Relaxed surfaces of MgGaRh2 (P4/mmm)

Miller indices refer to the conventional cell with roughly a = 3.0 Å, c = 6.1 Å. A slab's termination, or an adsorbate's site, needn't be the most stable one. Unless it was free, the lattice is the bulk crystal's, which may come from another functional.

A (102) slab (7 Ga, 7 Mg and 14 Rh atoms), relaxed in r2SCAN:
28
Lattice="3.0351 0 0 0 8.6075 0 0 0 27.387" pbc="T T F"
Mg 0 4.319 7.128
Ga 0 0.038 7.26
Rh 1.518 2.018 7.274
Rh 1.518 6.616 7.378
Mg 0 2.198 9.403
Rh 1.518 4.407 9.391
Ga 0 6.503 9.4
Rh 1.518 8.595 9.41
Ga 0 4.345 11.497
Rh 1.518 6.419 11.469
Mg 0 0.042 11.58
Rh 1.518 2.267 11.613
Rh 1.518 4.294 13.599
Ga 0 2.209 13.694
Mg 0 6.513 13.694
Rh 1.518 0.125 13.788
Rh 1.518 2.152 15.774
Mg 0 4.377 15.807
Ga 0 0.073 15.89
Rh 1.518 6.607 15.918
Rh 1.518 0.011 17.996
Mg 0 2.221 17.984
Rh 1.518 4.431 17.977
Ga 0 6.523 17.987
Rh 1.518 6.41 20.009
Rh 1.518 2.4 20.113
Ga 0 4.38 20.127
Mg 0 0.1 20.259

A (110) slab (7 Ga, 7 Mg and 14 Rh atoms), relaxed in r2SCAN:
28
Lattice="4.2922 0 0 0 6.1026 0 0 0 27.2167" pbc="T T F"
Mg 0 0 7.052
Ga 0 3.051 7.136
Rh 2.146 1.647 7.279
Rh 2.146 4.456 7.279
Mg 2.146 0 9.322
Rh 0 1.605 9.316
Rh 0 4.498 9.316
Ga 2.146 3.051 9.353
Ga 0 3.051 11.448
Mg 0 0 11.467
Rh 2.146 1.618 11.469
Rh 2.146 4.485 11.469
Mg 2.146 0 13.608
Rh 0 1.626 13.608
Ga 2.146 3.051 13.608
Rh 0 4.476 13.608
Mg 0 0 15.75
Rh 2.146 1.618 15.747
Rh 2.146 4.485 15.747
Ga 0 3.051 15.769
Mg 2.146 0 17.895
Rh 0 1.605 17.901
Ga 2.146 3.051 17.864
Rh 0 4.498 17.901
Rh 2.146 1.647 19.938
Rh 2.146 4.456 19.938
Ga 0 3.051 20.081
Mg 0 0 20.165

A (001) slab (3 Ga, 3 Mg and 6 Rh atoms), relaxed in r2SCAN with the first 6 atoms held:
12
Lattice="3.0351 0 0 0 3.0351 0 0 0 31.0258" pbc="T T F"
Rh 1.518 1.518 11.651
Mg 0 0 13.273
Rh 1.518 1.518 14.895
Ga 0 0 16.324
Rh 1.518 1.518 17.753
Mg 0 0 19.375
Mg 0 0 7.253
Rh 1.518 1.518 8.76
Ga 0 0 10.238
Rh 1.518 1.518 20.971
Ga 0 0 22.431
Rh 1.518 1.518 23.741

A (103) slab (14 Ga, 14 Mg and 28 Rh atoms), relaxed in r2SCAN:
56
Lattice="3.0351 0 0 0 21.9223 0 0 0 26.1684" pbc="T T F"
Mg 0 0.228 7.154
Rh 1.518 2.299 7.759
Rh 1.518 13.215 7.852
Ga 0 4.294 8.048
Ga 0 15.177 8.078
Rh 1.518 6.213 8.462
Rh 1.518 17.094 8.471
Mg 0 8.465 8.746
Mg 0 19.351 8.747
Rh 1.518 21.546 9.245
Rh 1.518 10.628 9.374
Ga 0 1.727 9.703
Ga 0 12.653 9.761
Rh 1.518 3.79 10.141
Rh 1.518 14.709 10.181
Mg 0 5.943 10.593
Mg 0 16.878 10.613
Rh 1.518 8.099 11
Rh 1.518 19.053 10.994
Ga 0 21.1 11.305
Ga 0 10.142 11.352
Rh 1.518 1.227 11.687
Rh 1.518 12.203 11.776
Mg 0 3.404 12.251
Mg 0 14.364 12.314
Rh 1.518 5.573 12.783
Rh 1.518 16.529 12.806
Ga 0 7.618 13.084
Ga 0 18.579 13.084
Rh 1.518 9.662 13.385
Rh 1.518 20.628 13.363
Mg 0 0.871 13.854
Mg 0 11.831 13.918
Rh 1.518 3.032 14.393
Rh 1.518 14.008 14.482
Ga 0 5.093 14.817
Ga 0 16.058 14.863
Rh 1.518 7.137 15.168
Rh 1.518 18.105 15.175
Mg 0 9.292 15.576
Mg 0 20.28 15.556
Rh 1.518 0.526 15.987
Rh 1.518 11.446 16.027
Ga 0 2.582 16.408
Ga 0 13.508 16.466
Rh 1.518 4.607 16.794
Rh 1.518 15.612 16.923
Mg 0 6.77 17.423
Mg 0 17.806 17.421
Rh 1.518 9.022 17.706
Rh 1.518 20.064 17.697
Ga 0 0.058 18.091
Ga 0 10.941 18.121
Rh 1.518 2.021 18.317
Rh 1.518 12.936 18.409
Mg 0 15.007 19.015
